Relaxed surfaces of AgAlGeS4 (I-4)

Miller indices refer to the conventional cell with roughly a = 5.8 Å, c = 9.7 Å. A slab's termination, or an adsorbate's site, needn't be the most stable one. Unless it was free, the lattice is the bulk crystal's, which may come from another functional.

A (110) slab (6 Ag, 6 Al, 6 Ge and 24 S atoms), relaxed in r2SCAN:
42
Lattice="8.1233 0 0 0 9.6418 0 0 0 26.5849" pbc="T T F"
S 0.518 3.395 7.576
S 5.661 7.72 7.887
Ge 2.642 2.91 8.111
S 2.604 0.61 8.181
Al 8.083 4.957 9.12
Al 4.497 9.28 9.14
S 6.084 6.146 9.243
Ag 0.384 0.418 9.332
S 6.078 1.299 9.343
Ag 4.018 4.708 9.255
S 1.854 6.241 9.266
S 7.929 3.746 11.069
S 4.007 8.368 11.149
Ge 6.129 2.456 11.246
Ge 2.059 7.309 11.212
S 0.188 8.514 11.361
S 4.146 3.467 11.497
S 2.171 6.144 13.11
S 6.32 1.359 13.175
Al 0.033 0.042 13.295
Ag 4.109 0.105 13.267
Al 4.029 4.863 13.29
Ag 8.076 4.926 13.318
S 5.865 6.18 13.41
S 1.89 1.324 13.474
S 8.039 8.288 15.088
S 3.874 3.693 15.224
Ge 6.056 7.277 15.339
Ge 2.002 2.488 15.372
S 0.055 3.547 15.436
S 4.255 8.567 15.516
S 6.107 6.12 17.242
S 6.101 1.325 17.342
S 2.207 1.42 17.319
Ag 3.678 5.239 17.253
Ag 0.043 9.529 17.33
Al 7.688 4.459 17.445
Al 4.102 0.136 17.465
S 1.458 5.43 18.404
Ge 1.42 7.731 18.474
S 6.524 2.899 18.698
S 3.544 8.216 19.009

A (110) slab with CO added as an adsorbate (6 Ag, 6 Al, 1 C, 6 Ge, 1 O and 24 S atoms), relaxed in r2SCAN with the first 23 atoms held:
44
Lattice="8.1233 0 0 0 9.6418 0 0 0 26.5849" pbc="T T F"
S 0.518 3.395 6.326
S 5.661 7.72 6.637
S 2.604 0.61 6.931
Ge 2.642 2.91 6.861
Al 8.083 4.957 7.87
Al 4.497 9.28 7.89
Ag 4.018 4.708 8.005
S 6.084 6.146 7.993
S 1.854 6.241 8.016
Ag 0.384 0.418 8.082
S 6.078 1.299 8.093
S 7.929 3.746 9.819
S 4.007 8.368 9.899
Ge 6.129 2.456 9.996
Ge 2.059 7.309 9.962
S 0.188 8.514 10.111
S 4.146 3.467 10.247
S 6.32 1.359 11.925
S 2.171 6.144 11.86
Al 0.033 0.042 12.045
Ag 4.109 0.105 12.017
Al 4.029 4.863 12.04
Ag 8.076 4.926 12.068
S 1.892 1.323 12.223
S 5.865 6.181 12.162
S 8.033 8.297 13.841
S 3.874 3.7 13.976
Ge 2.006 2.49 14.118
Ge 6.055 7.281 14.09
S 0.052 3.538 14.179
S 4.239 8.553 14.275
Ag 3.659 5.268 15.992
S 6.108 6.116 15.991
S 6.119 1.309 16.104
S 2.219 1.43 16.066
Ag 0.071 9.524 16.097
Al 4.108 0.138 16.214
Al 7.7 4.46 16.184
S 1.458 5.393 17.193
Ge 1.422 7.727 17.304
S 6.536 2.898 17.444
S 3.568 8.295 17.837
C 0.992 7.741 19.445
O 0.574 8.02 20.455

A (110) slab with CO added as an adsorbate (6 Ag, 6 Al, 1 C, 6 Ge, 1 O and 24 S atoms), relaxed in r2SCAN with the first 23 atoms held:
44
Lattice="8.1233 0 0 0 9.6418 0 0 0 26.5849" pbc="T T F"
S 0.518 3.395 6.326
S 5.661 7.72 6.637
S 2.604 0.61 6.931
Ge 2.642 2.91 6.861
Al 8.083 4.957 7.87
Al 4.497 9.28 7.89
Ag 4.018 4.708 8.005
S 6.084 6.146 7.993
S 1.854 6.241 8.016
Ag 0.384 0.418 8.082
S 6.078 1.299 8.093
S 7.929 3.746 9.819
S 4.007 8.368 9.899
Ge 6.129 2.456 9.996
Ge 2.059 7.309 9.962
S 0.188 8.514 10.111
S 4.146 3.467 10.247
S 6.32 1.359 11.925
S 2.171 6.144 11.86
Al 0.033 0.042 12.045
Ag 4.109 0.105 12.017
Al 4.029 4.863 12.04
Ag 8.076 4.926 12.068
S 1.893 1.323 12.196
S 5.854 6.189 12.179
S 8.061 8.249 13.809
S 3.871 3.687 13.973
Ge 2.001 2.48 14.091
Ge 6.041 7.309 14.101
S 0.057 3.542 14.157
S 4.316 8.669 14.346
S 6.159 1.321 16.033
S 2.165 1.397 16.03
Ag 3.678 5.271 15.966
S 6.124 6.108 15.988
Ag 0.067 9.473 16.031
Al 7.703 4.452 16.164
Al 4.135 0.238 16.404
S 1.457 5.381 17.153
Ge 1.398 7.671 17.207
S 6.648 2.841 17.428
S 3.54 8.07 17.703
C 4.038 1.312 18.394
O 3.862 1.699 19.436

A (110) slab with CO added as an adsorbate (6 Ag, 6 Al, 1 C, 6 Ge, 1 O and 24 S atoms), relaxed in r2SCAN with the first 23 atoms held:
44
Lattice="8.1233 0 0 0 9.6418 0 0 0 26.5849" pbc="T T F"
S 0.518 3.395 6.326
S 5.661 7.72 6.637
S 2.604 0.61 6.931
Ge 2.642 2.91 6.861
Al 8.083 4.957 7.87
Al 4.497 9.28 7.89
Ag 4.018 4.708 8.005
S 6.084 6.146 7.993
S 1.854 6.241 8.016
Ag 0.384 0.418 8.082
S 6.078 1.299 8.093
S 7.929 3.746 9.819
S 4.007 8.368 9.899
Ge 6.129 2.456 9.996
Ge 2.059 7.309 9.962
S 0.188 8.514 10.111
S 4.146 3.467 10.247
S 6.32 1.359 11.925
S 2.171 6.144 11.86
Al 0.033 0.042 12.045
Ag 4.109 0.105 12.017
Al 4.029 4.863 12.04
Ag 8.076 4.926 12.068
S 1.892 1.324 12.192
S 5.881 6.165 12.165
S 7.999 8.375 13.893
S 3.849 3.697 13.976
Ge 1.997 2.467 14.099
Ge 6.07 7.254 14.094
S 0.041 3.507 14.178
S 4.245 8.506 14.218
S 2.176 1.33 16.01
S 5.99 1.324 15.984
S 6.211 6.129 16.012
Al 4.078 0.041 16.18
Al 7.754 4.395 16.208
Ge 2.154 7.017 16.197
Ag 0.043 9.495 16.207
Ag 3.948 4.775 16.368
S 6.145 3.002 17.263
S 1.49 5.071 17.385
S 3.481 8.146 17.706
C 7.895 8.62 18.123
O 7.605 8.378 19.184
